Relaxed structures from a DFT study of Cr on Ir's site at the 1/2⟨110⟩ edge dislocation in Ir (Fm-3m)

They can include metastable forms and reference structures, such as a clean host or a free molecule. Learned potentials proposed many of the starting structures, and made any amorphous part.

The defect in the dipole's cell (CrIr743, net moment 0.6 μB), relaxed in PBEsol with the first 504 atoms held:
744
Lattice="42.242 0 0 0.0701 26.5451 2.3458 0 0 9.383" pbc="T T T"
Ir 2.668 1.22 0.73
Ir 16.853 1.278 0.72
Ir 5.489 1.352 0.706
Ir 8.315 1.439 0.677
Ir 11.181 1.449 0.669
Ir 14.026 1.4 0.69
Ir 28.224 7.383 0.734
Ir 30.926 7.353 0.733
Ir 33.63 7.372 0.733
Ir 36.332 7.435 0.734
Ir 25.526 7.457 0.736
Ir 39.026 7.532 0.736
Ir 22.84 7.565 0.741
Ir 41.702 7.654 0.747
Ir 39.303 0.955 0.769
Ir 42.103 1.085 0.75
Ir 20.177 7.7 0.76
Ir 2.107 7.796 0.775
Ir 17.555 7.863 0.803
Ir 4.707 7.96 0.83
Ir 7.276 8.044 0.896
Ir 9.841 8.022 0.949
Ir 12.414 8.031 0.931
Ir 14.977 8.009 0.867
Ir 6.8 3.602 1.431
Ir 9.733 3.622 1.377
Ir 12.665 3.618 1.392
Ir 37.836 3.08 1.538
Ir 21.181 3.238 1.515
Ir 40.616 3.198 1.523
Ir 1.162 3.329 1.503
Ir 18.383 3.382 1.49
Ir 3.962 3.468 1.474
Ir 15.565 3.534 1.456
Ir 26.924 9.634 1.507
Ir 29.598 9.582 1.502
Ir 32.273 9.576 1.502
Ir 34.949 9.616 1.505
Ir 24.257 9.728 1.515
Ir 37.622 9.698 1.511
Ir 40.283 9.813 1.522
Ir 0.686 9.95 1.541
Ir 21.604 9.854 1.529
Ir 40.096 16.521 1.542
Ir 35.063 2.984 1.55
Ir 18.97 10.005 1.554
Ir 3.313 10.1 1.57
Ir 5.931 10.223 1.606
Ir 13.737 10.248 1.623
Ir 16.351 10.158 1.589
Ir 8.541 10.271 1.633
Ir 11.137 10.272 1.638
Ir 0.492 16.664 1.564
Ir 3.149 16.787 1.577
Ir 16.514 16.827 1.579
Ir 5.818 16.881 1.584
Ir 8.494 16.936 1.588
Ir 11.169 16.945 1.59
Ir 13.844 16.908 1.586
Ir 8.284 5.759 2.011
Ir 11.192 5.761 1.983
Ir 14.15 5.728 2.069
Ir 17.116 5.632 2.23
Ir 5.264 5.703 2.182
Ir 30.916 5.138 2.314
Ir 25.435 5.249 2.306
Ir 28.178 5.171 2.312
Ir 33.652 5.159 2.313
Ir 36.393 5.227 2.308
Ir 39.138 5.327 2.3
Ir 22.684 5.359 2.296
Ir 41.892 5.447 2.288
Ir 19.923 5.49 2.277
Ir 2.424 5.579 2.26
Ir 36.253 11.873 2.282
Ir 38.904 11.98 2.296
Ir 41.544 12.115 2.315
Ir 20.355 12.164 2.323
Ir 1.937 12.261 2.339
Ir 41.312 18.822 2.337
Ir 40.864 25.39 2.347
Ir 1.424 25.523 2.329
Ir 4.221 25.648 2.309
Ir 18.241 25.573 2.321
Ir 7.017 25.749 2.291
Ir 15.44 25.696 2.301
Ir 9.823 25.798 2.282
Ir 12.638 25.779 2.285
Ir 17.726 12.317 2.352
Ir 4.569 12.395 2.368
Ir 15.094 12.433 2.383
Ir 7.204 12.476 2.398
Ir 9.835 12.503 2.415
Ir 12.462 12.49 2.409
Ir 1.739 18.95 2.353
Ir 4.428 19.056 2.357
Ir 7.128 19.131 2.358
Ir 15.235 19.091 2.356
Ir 9.832 19.166 2.358
Ir 12.534 19.152 2.358
Ir 38.052 25.254 2.368
Ir 6.901 1.404 3.036
Ir 12.611 1.437 3.022
Ir 9.741 1.451 3.015
Ir 37.904 0.892 3.124
Ir 40.702 1.019 3.105
Ir 1.263 1.153 3.086
Ir 18.266 1.205 3.077
Ir 4.078 1.289 3.065
Ir 15.44 1.345 3.052
Ir 26.874 7.415 3.08
Ir 29.575 7.362 3.079
Ir 32.278 7.357 3.079
Ir 34.981 7.399 3.079
Ir 24.181 7.507 3.083
Ir 37.68 7.48 3.08
Ir 21.505 7.63 3.094
Ir 40.367 7.59 3.086
Ir 0.788 7.722 3.104
Ir 18.86 7.777 3.123
Ir 3.413 7.877 3.145
Ir 37.529 14.145 3.074
Ir 40.161 14.284 3.102
Ir 0.554 14.429 3.126
Ir 19.109 14.479 3.132
Ir 3.196 14.561 3.144
Ir 16.465 14.604 3.149
Ir 0.226 21.094 3.146
Ir 2.979 21.211 3.135
Ir 5.723 21.307 3.128
Ir 13.938 21.339 3.125
Ir 16.682 21.254 3.132
Ir 8.463 21.368 3.123
Ir 11.2 21.38 3.123
Ir 16.264 7.949 3.179
Ir 5.994 8.019 3.209
Ir 13.695 8.034 3.247
Ir 5.849 14.661 3.157
Ir 8.505 14.715 3.168
Ir 11.159 14.723 3.171
Ir 13.813 14.687 3.163
Ir 39.701 20.963 3.17
Ir 8.557 8.041 3.273
Ir 11.129 8.018 3.297
Ir 8.262 3.624 3.741
Ir 11.193 3.619 3.722
Ir 19.783 3.308 3.849
Ir 2.56 3.398 3.836
Ir 5.374 3.54 3.803
Ir 16.979 3.456 3.82
Ir 14.134 3.597 3.773
Ir 28.261 9.602 3.85
Ir 30.936 9.573 3.847
Ir 33.611 9.59 3.849
Ir 36.449 3.028 3.89
Ir 39.225 3.137 3.877
Ir 42.009 3.262 3.859
Ir 25.59 9.676 3.856
Ir 36.286 9.652 3.853
Ir 22.928 9.787 3.867
Ir 38.954 9.752 3.861
Ir 20.285 9.927 3.886
Ir 41.608 9.879 3.876
Ir 2.001 10.024 3.9
Ir 17.659 10.085 3.916
Ir 4.623 10.17 3.934
Ir 38.783 16.446 3.872
Ir 41.413 16.594 3.9
Ir 1.818 16.728 3.917
Ir 4.482 16.838 3.927
Ir 17.845 16.773 3.92
Ir 7.156 16.914 3.933
Ir 9.832 16.946 3.935
Ir 12.507 16.933 3.934
Ir 15.18 16.873 3.929
Ir 40.962 23.214 3.93
Ir 1.507 23.342 3.911
Ir 4.286 23.459 3.897
Ir 7.058 23.548 3.886
Ir 15.374 23.501 3.892
Ir 9.83 23.593 3.882
Ir 12.601 23.575 3.884
Ir 15.043 10.213 3.953
Ir 7.238 10.257 3.968
Ir 9.84 10.274 3.984
Ir 12.435 10.265 3.979
Ir 9.744 5.763 4.33
Ir 6.777 5.737 4.43
Ir 12.648 5.752 4.35
Ir 15.676 5.691 4.517
Ir 24.061 5.301 4.647
Ir 37.765 5.274 4.65
Ir 21.305 5.423 4.634
Ir 40.514 5.385 4.641
Ir 1.031 5.513 4.623
Ir 3.833 5.646 4.58
Ir 18.526 5.561 4.604
Ir 34.925 11.836 4.621
Ir 37.58 11.921 4.634
Ir 5.619 25.703 4.646
Ir 14.04 25.745 4.637
Ir 8.418 25.781 4.63
Ir 11.232 25.798 4.628
Ir 29.547 5.148 4.66
Ir 32.284 5.142 4.66
Ir 26.807 5.205 4.655
Ir 35.022 5.188 4.657
Ir 40.225 12.045 4.651
Ir 0.62 12.187 4.672
Ir 19.04 12.241 4.683
Ir 3.253 12.332 4.699
Ir 5.886 12.443 4.729
Ir 16.41 12.382 4.713
Ir 13.778 12.468 4.744
Ir 39.99 18.75 4.668
Ir 0.401 18.888 4.692
Ir 3.081 19.006 4.701
Ir 16.582 19.046 4.701
Ir 5.777 19.098 4.703
Ir 13.885 19.127 4.703
Ir 8.48 19.154 4.704
Ir 11.183 19.165 4.704
Ir 39.46 25.323 4.703
Ir 42.266 25.457 4.684
Ir 2.823 25.587 4.665
Ir 16.84 25.638 4.656
Ir 8.52 12.495 4.755
Ir 11.148 12.501 4.761
Ir 42.103 1.085 5.442
Ir 2.668 1.22 5.422
Ir 16.853 1.279 5.411
Ir 5.489 1.353 5.398
Ir 8.315 1.439 5.369
Ir 11.181 1.449 5.36
Ir 14.027 1.4 5.381
Ir 28.224 7.383 5.425
Ir 30.926 7.353 5.424
Ir 33.63 7.372 5.425
Ir 36.332 7.435 5.425
Ir 25.526 7.457 5.427
Ir 39.026 7.532 5.428
Ir 22.84 7.565 5.433
Ir 41.702 7.653 5.439
Ir 38.845 14.211 5.434
Ir 39.303 0.955 5.46
Ir 20.177 7.7 5.451
Ir 2.107 7.796 5.467
Ir 17.555 7.863 5.494
Ir 4.706 7.96 5.521
Ir 41.478 14.357 5.46
Ir 1.874 14.498 5.481
Ir 17.789 14.546 5.487
Ir 4.521 14.617 5.497
Ir 7.177 14.694 5.509
Ir 9.832 14.725 5.517
Ir 12.485 14.711 5.514
Ir 15.139 14.652 5.502
Ir 41.089 21.03 5.501
Ir 1.604 21.155 5.486
Ir 4.352 21.263 5.477
Ir 7.094 21.343 5.471
Ir 15.309 21.3 5.474
Ir 9.832 21.38 5.468
Ir 12.568 21.366 5.469
Ir 7.276 8.044 5.588
Ir 9.841 8.022 5.641
Ir 12.414 8.031 5.622
Ir 14.977 8.009 5.559
Ir 15.564 3.534 6.148
Ir 6.8 3.602 6.122
Ir 9.733 3.622 6.068
Ir 12.665 3.618 6.084
Ir 35.063 2.984 6.241
Ir 37.836 3.08 6.229
Ir 21.181 3.238 6.207
Ir 40.616 3.198 6.214
Ir 1.162 3.329 6.194
Ir 18.384 3.381 6.181
Ir 3.962 3.468 6.166
Ir 26.924 9.634 6.198
Ir 29.598 9.582 6.194
Ir 32.273 9.576 6.193
Ir 34.949 9.616 6.197
Ir 24.257 9.728 6.206
Ir 37.622 9.698 6.203
Ir 40.283 9.813 6.213
Ir 0.686 9.95 6.232
Ir 21.604 9.854 6.221
Ir 18.97 10.005 6.245
Ir 40.096 16.521 6.234
Ir 2.897 23.403 6.249
Ir 16.763 23.449 6.244
Ir 5.673 23.508 6.236
Ir 13.988 23.544 6.232
Ir 8.444 23.577 6.229
Ir 11.215 23.592 6.228
Ir 3.313 10.1 6.262
Ir 5.931 10.223 6.298
Ir 13.737 10.248 6.314
Ir 16.351 10.158 6.28
Ir 8.541 10.271 6.324
Ir 11.137 10.272 6.33
Ir 0.492 16.664 6.256
Ir 3.149 16.787 6.269
Ir 16.514 16.827 6.271
Ir 5.818 16.881 6.276
Ir 8.494 16.936 6.28
Ir 11.169 16.945 6.281
Ir 13.844 16.908 6.277
Ir 39.565 23.145 6.288
Ir 0.115 23.28 6.266
Ir 8.284 5.759 6.702
Ir 11.192 5.761 6.675
Ir 14.15 5.728 6.76
Ir 17.116 5.632 6.922
Ir 5.264 5.703 6.873
Ir 30.916 5.138 7.006
Ir 25.435 5.249 6.998
Ir 28.178 5.17 7.004
Ir 33.652 5.159 7.005
Ir 36.393 5.227 7
Ir 39.138 5.327 6.992
Ir 22.684 5.359 6.987
Ir 41.892 5.447 6.98
Ir 19.923 5.49 6.968
Ir 2.424 5.579 6.952
Ir 36.253 11.873 6.973
Ir 38.904 11.98 6.988
Ir 41.544 12.115 7.006
Ir 20.355 12.164 7.015
Ir 1.936 12.261 7.031
Ir 17.726 12.317 7.043
Ir 41.312 18.822 7.029
Ir 1.739 18.95 7.044
Ir 4.428 19.056 7.048
Ir 7.128 19.131 7.049
Ir 15.235 19.091 7.048
Ir 9.832 19.166 7.05
Ir 12.534 19.152 7.049
Ir 40.864 25.39 7.039
Ir 1.424 25.523 7.02
Ir 4.221 25.648 7.001
Ir 18.241 25.573 7.013
Ir 7.017 25.749 6.983
Ir 15.441 25.696 6.992
Ir 9.823 25.798 6.973
Ir 12.638 25.779 6.977
Ir 4.569 12.395 7.059
Ir 15.094 12.433 7.075
Ir 7.204 12.476 7.089
Ir 9.835 12.503 7.106
Ir 12.462 12.49 7.101
Ir 38.052 25.254 7.06
Ir 15.44 1.345 7.743
Ir 6.901 1.405 7.728
Ir 12.611 1.437 7.714
Ir 9.741 1.451 7.706
Ir 37.904 0.892 7.816
Ir 40.702 1.019 7.797
Ir 1.264 1.153 7.778
Ir 18.266 1.205 7.769
Ir 4.078 1.289 7.756
Ir 26.874 7.415 7.772
Ir 29.575 7.362 7.77
Ir 32.278 7.357 7.77
Ir 34.981 7.399 7.771
Ir 24.181 7.507 7.775
Ir 37.68 7.48 7.772
Ir 21.505 7.63 7.786
Ir 40.367 7.59 7.777
Ir 0.788 7.722 7.796
Ir 18.86 7.777 7.815
Ir 3.413 7.877 7.837
Ir 37.529 14.145 7.766
Ir 40.161 14.284 7.794
Ir 0.554 14.429 7.817
Ir 19.109 14.479 7.824
Ir 3.196 14.561 7.835
Ir 16.465 14.604 7.841
Ir 5.849 14.661 7.849
Ir 0.226 21.094 7.838
Ir 2.979 21.211 7.827
Ir 5.723 21.307 7.819
Ir 13.938 21.339 7.817
Ir 16.682 21.254 7.824
Ir 8.463 21.368 7.815
Ir 11.2 21.38 7.814
Ir 16.264 7.949 7.87
Ir 5.994 8.019 7.9
Ir 13.695 8.034 7.938
Ir 8.505 14.715 7.86
Ir 11.159 14.723 7.863
Ir 13.813 14.687 7.855
Ir 39.701 20.963 7.862
Ir 8.558 8.041 7.964
Ir 11.129 8.018 7.988
Ir 8.262 3.625 8.433
Ir 11.194 3.619 8.413
Ir 19.783 3.308 8.541
Ir 2.56 3.398 8.527
Ir 5.374 3.54 8.494
Ir 16.979 3.456 8.511
Ir 14.134 3.597 8.465
Ir 28.261 9.602 8.542
Ir 30.935 9.573 8.539
Ir 33.611 9.59 8.54
Ir 25.59 9.676 8.547
Ir 36.286 9.652 8.545
Ir 36.449 3.028 8.582
Ir 39.225 3.137 8.568
Ir 42.009 3.262 8.551
Ir 22.928 9.787 8.558
Ir 38.954 9.752 8.553
Ir 20.285 9.927 8.577
Ir 41.608 9.879 8.567
Ir 2.001 10.024 8.591
Ir 17.659 10.085 8.608
Ir 4.623 10.17 8.625
Ir 15.043 10.213 8.644
Ir 38.783 16.446 8.564
Ir 41.413 16.594 8.592
Ir 1.818 16.728 8.609
Ir 4.482 16.838 8.619
Ir 17.845 16.773 8.612
Ir 7.156 16.914 8.624
Ir 9.832 16.946 8.627
Ir 12.507 16.933 8.625
Ir 15.18 16.873 8.62
Ir 40.962 23.214 8.622
Ir 1.507 23.342 8.603
Ir 4.286 23.459 8.588
Ir 7.058 23.548 8.577
Ir 15.374 23.501 8.583
Ir 9.83 23.593 8.574
Ir 12.601 23.575 8.575
Ir 7.238 10.257 8.659
Ir 9.84 10.274 8.675
Ir 12.435 10.265 8.671
Ir 9.744 5.764 9.022
Ir 12.648 5.752 9.041
Ir 6.776 5.737 9.122
Ir 15.676 5.691 9.209
Ir 26.807 5.205 9.347
Ir 35.022 5.188 9.348
Ir 24.061 5.301 9.339
Ir 37.765 5.274 9.342
Ir 21.305 5.423 9.326
Ir 40.515 5.385 9.332
Ir 1.031 5.513 9.315
Ir 3.833 5.646 9.271
Ir 18.526 5.561 9.295
Ir 34.925 11.836 9.313
Ir 37.58 11.921 9.326
Ir 40.225 12.045 9.342
Ir 16.84 25.638 9.348
Ir 5.619 25.703 9.337
Ir 14.04 25.745 9.329
Ir 8.418 25.781 9.322
Ir 11.232 25.798 9.319
Ir 29.547 5.148 9.351
Ir 32.284 5.142 9.352
Ir 0.62 12.187 9.363
Ir 19.04 12.241 9.374
Ir 3.253 12.332 9.39
Ir 5.886 12.443 9.421
Ir 16.41 12.382 9.404
Ir 8.52 12.495 9.446
Ir 13.777 12.468 9.436
Ir 39.99 18.75 9.36
Ir 0.401 18.888 9.384
Ir 3.081 19.006 9.393
Ir 16.582 19.046 9.392
Ir 5.777 19.098 9.395
Ir 13.885 19.127 9.395
Ir 8.48 19.154 9.395
Ir 11.183 19.165 9.395
Ir 39.46 25.323 9.395
Ir 42.266 25.457 9.375
Ir 2.823 25.587 9.356
Ir 11.148 12.501 9.452
Ir 38.845 14.211 10.126
Ir 41.478 14.357 10.152
Ir 1.874 14.498 10.172
Ir 17.789 14.546 10.179
Ir 4.521 14.617 10.188
Ir 7.177 14.694 10.201
Ir 9.832 14.725 10.209
Ir 12.485 14.711 10.206
Ir 15.139 14.652 10.194
Ir 41.089 21.03 10.192
Ir 1.604 21.155 10.178
Ir 4.352 21.263 10.168
Ir 7.094 21.343 10.162
Ir 15.309 21.3 10.166
Ir 9.832 21.38 10.16
Ir 12.568 21.366 10.161
Ir 2.897 23.403 10.941
Ir 16.763 23.449 10.936
Ir 5.673 23.508 10.928
Ir 13.988 23.544 10.924
Ir 8.444 23.577 10.92
Ir 11.215 23.592 10.92
Ir 39.565 23.145 10.979
Ir 0.115 23.28 10.957
Ir 19.678 1.131 0.743
Ir 30.902 0.723 0.812
Ir 33.712 0.749 0.807
Ir 28.089 0.76 0.807
Ir 36.508 0.835 0.789
Ir 25.292 0.855 0.785
Ir 22.489 0.986 0.764
Ir 23.971 3.106 1.534
Ir 27.048 16.301 1.476
Ir 29.647 16.262 1.455
Ir 32.245 16.254 1.453
Ir 34.853 16.274 1.473
Ir 24.43 16.403 1.51
Ir 37.47 16.373 1.509
Ir 21.808 16.563 1.544
Ir 29.521 2.938 1.556
Ir 32.293 2.933 1.556
Ir 26.748 3.002 1.55
Ir 19.17 16.71 1.566
Ir 30.946 18.509 2.13
Ir 25.804 18.539 2.239
Ir 33.521 18.476 2.169
Ir 36.089 18.518 2.24
Ir 28.361 18.577 2.156
Ir 28.288 11.826 2.27
Ir 30.941 11.798 2.264
Ir 33.595 11.813 2.27
Ir 25.636 11.9 2.283
Ir 22.989 12.016 2.3
Ir 23.225 18.709 2.298
Ir 38.678 18.671 2.301
Ir 20.593 18.865 2.337
Ir 21.054 25.43 2.343
Ir 17.923 18.993 2.352
Ir 26.705 25.142 2.399
Ir 29.533 25.085 2.429
Ir 32.404 25.07 2.423
Ir 35.233 25.132 2.398
Ir 23.881 25.274 2.366
Ir 29.632 14.035 3.023
Ir 32.259 14.024 3.022
Ir 27.003 14.079 3.044
Ir 34.892 14.056 3.043
Ir 26.689 0.801 3.143
Ir 35.112 0.785 3.144
Ir 23.893 0.914 3.12
Ir 21.082 1.059 3.099
Ir 24.37 14.176 3.076
Ir 21.741 14.328 3.107
Ir 19.437 21.139 3.143
Ir 29.494 0.732 3.155
Ir 32.308 0.726 3.157
Ir 36.882 20.834 3.232
Ir 25.047 20.857 3.248
Ir 22.202 21.001 3.167
Cr 28.127 20.763 3.43
Ir 33.916 20.764 3.397
Ir 30.918 20.765 3.463
Ir 25.742 16.342 3.836
Ir 28.349 16.287 3.805
Ir 30.944 16.261 3.795
Ir 33.546 16.256 3.805
Ir 36.161 16.313 3.836
Ir 30.908 2.927 3.902
Ir 33.676 2.948 3.899
Ir 25.359 3.049 3.889
Ir 28.135 2.961 3.901
Ir 22.582 3.165 3.87
Ir 23.122 16.482 3.873
Ir 20.492 16.639 3.902
Ir 20.949 23.256 3.926
Ir 18.157 23.39 3.906
Ir 26.646 22.904 3.991
Ir 29.432 22.881 4.047
Ir 35.346 22.94 3.996
Ir 23.756 23.099 3.956
Ir 38.166 23.076 3.957
Ir 32.431 22.882 4.056
Ir 27.092 18.534 4.529
Ir 29.656 18.538 4.47
Ir 32.238 18.499 4.483
Ir 29.615 11.806 4.611
Ir 32.268 11.8 4.611
Ir 26.962 11.856 4.621
Ir 24.311 11.951 4.637
Ir 34.805 18.48 4.551
Ir 24.521 18.613 4.615
Ir 37.38 18.587 4.618
Ir 21.671 12.087 4.656
Ir 21.915 18.793 4.667
Ir 19.261 18.932 4.691
Ir 25.28 25.211 4.723
Ir 36.645 25.19 4.727
Ir 22.463 25.355 4.699
Ir 19.647 25.503 4.678
Ir 28.111 25.108 4.763
Ir 30.99 25.078 4.772
Ir 33.819 25.088 4.758
Ir 19.677 1.13 5.435
Ir 28.319 14.049 5.374
Ir 30.945 14.024 5.365
Ir 33.574 14.033 5.376
Ir 25.685 14.118 5.404
Ir 36.21 14.092 5.404
Ir 23.055 14.248 5.437
Ir 30.904 0.726 5.506
Ir 33.712 0.749 5.499
Ir 28.09 0.758 5.498
Ir 36.508 0.835 5.481
Ir 25.289 0.856 5.479
Ir 22.489 0.986 5.457
Ir 20.425 14.404 5.466
Ir 23.608 20.927 5.531
Ir 38.3 20.896 5.536
Ir 20.814 21.074 5.5
Ir 18.059 21.2 5.483
Ir 26.62 20.819 5.671
Ir 35.402 20.793 5.665
Ir 29.467 20.777 5.775
Ir 32.405 20.758 5.788
Ir 29.65 16.264 6.143
Ir 32.245 16.252 6.142
Ir 29.521 2.938 6.248
Ir 32.294 2.933 6.248
Ir 26.748 3.001 6.241
Ir 23.97 3.106 6.227
Ir 27.047 16.29 6.166
Ir 34.853 16.274 6.165
Ir 24.432 16.403 6.2
Ir 37.471 16.372 6.2
Ir 21.81 16.564 6.235
Ir 19.171 16.71 6.258
Ir 25.177 23.013 6.305
Ir 36.761 23.005 6.32
Ir 22.353 23.181 6.286
Ir 19.551 23.326 6.262
Ir 28.045 22.932 6.396
Ir 30.952 22.896 6.398
Ir 33.889 22.897 6.377
Ir 30.949 18.519 6.811
Ir 25.814 18.547 6.917
Ir 28.375 18.492 6.853
Ir 33.523 18.478 6.861
Ir 36.09 18.518 6.931
Ir 28.289 11.826 6.96
Ir 30.941 11.797 6.955
Ir 33.595 11.812 6.962
Ir 25.635 11.898 6.974
Ir 22.989 12.015 6.991
Ir 23.229 18.711 6.991
Ir 38.677 18.672 6.992
Ir 20.594 18.866 7.028
Ir 17.924 18.994 7.043
Ir 21.053 25.43 7.033
Ir 26.692 25.146 7.09
Ir 29.546 25.085 7.114
Ir 32.397 25.069 7.115
Ir 35.232 25.131 7.086
Ir 23.879 25.275 7.058
Ir 29.633 14.032 7.714
Ir 32.259 14.025 7.713
Ir 27.002 14.077 7.735
Ir 34.892 14.055 7.735
Ir 32.31 0.728 7.85
Ir 26.689 0.802 7.835
Ir 35.111 0.786 7.836
Ir 23.892 0.916 7.814
Ir 21.084 1.058 7.791
Ir 24.37 14.176 7.767
Ir 21.741 14.327 7.798
Ir 19.436 21.14 7.835
Ir 29.493 0.735 7.85
Ir 36.887 20.833 7.922
Ir 25.01 20.851 7.913
Ir 22.207 21.003 7.862
Ir 28.074 20.781 8.108
Ir 33.861 20.768 8.108
Ir 30.983 20.758 8.154
Ir 25.739 16.341 8.527
Ir 28.351 16.272 8.499
Ir 30.948 16.259 8.487
Ir 33.547 16.255 8.496
Ir 36.162 16.313 8.527
Ir 30.908 2.928 8.594
Ir 25.36 3.05 8.58
Ir 28.134 2.964 8.592
Ir 33.679 2.953 8.592
Ir 22.579 3.169 8.563
Ir 23.121 16.482 8.564
Ir 20.493 16.64 8.594
Ir 38.167 23.076 8.649
Ir 20.95 23.255 8.618
Ir 18.156 23.39 8.598
Ir 26.583 22.936 8.695
Ir 35.34 22.934 8.685
Ir 23.761 23.103 8.651
Ir 29.517 22.909 8.754
Ir 32.41 22.904 8.758
Ir 27.091 18.501 9.229
Ir 29.661 18.516 9.171
Ir 32.24 18.5 9.18
Ir 34.805 18.48 9.24
Ir 29.615 11.807 9.302
Ir 32.267 11.803 9.303
Ir 26.962 11.858 9.312
Ir 24.311 11.953 9.329
Ir 21.67 12.087 9.348
Ir 24.522 18.614 9.306
Ir 37.379 18.588 9.31
Ir 21.916 18.792 9.359
Ir 19.262 18.933 9.384
Ir 28.113 25.109 9.441
Ir 33.823 25.092 9.449
Ir 25.293 25.203 9.42
Ir 36.641 25.188 9.417
Ir 22.461 25.356 9.392
Ir 19.648 25.503 9.369
Ir 30.967 25.077 9.471
Ir 28.317 14.048 10.069
Ir 30.944 14.029 10.058
Ir 33.574 14.033 10.068
Ir 25.685 14.121 10.097
Ir 36.21 14.092 10.096
Ir 23.054 14.248 10.129
Ir 20.425 14.404 10.157
Ir 23.625 20.926 10.229
Ir 38.299 20.897 10.23
Ir 20.816 21.073 10.189
Ir 18.06 21.2 10.174
Ir 35.413 20.793 10.343
Ir 26.605 20.799 10.412
Ir 29.502 20.768 10.506
Ir 32.395 20.758 10.502
Ir 25.185 23.009 11.019
Ir 36.761 23.006 11.011
Ir 22.354 23.179 10.977
Ir 19.552 23.326 10.953
Ir 28.053 22.898 11.092
Ir 30.946 22.905 11.119
Ir 33.897 22.896 11.066
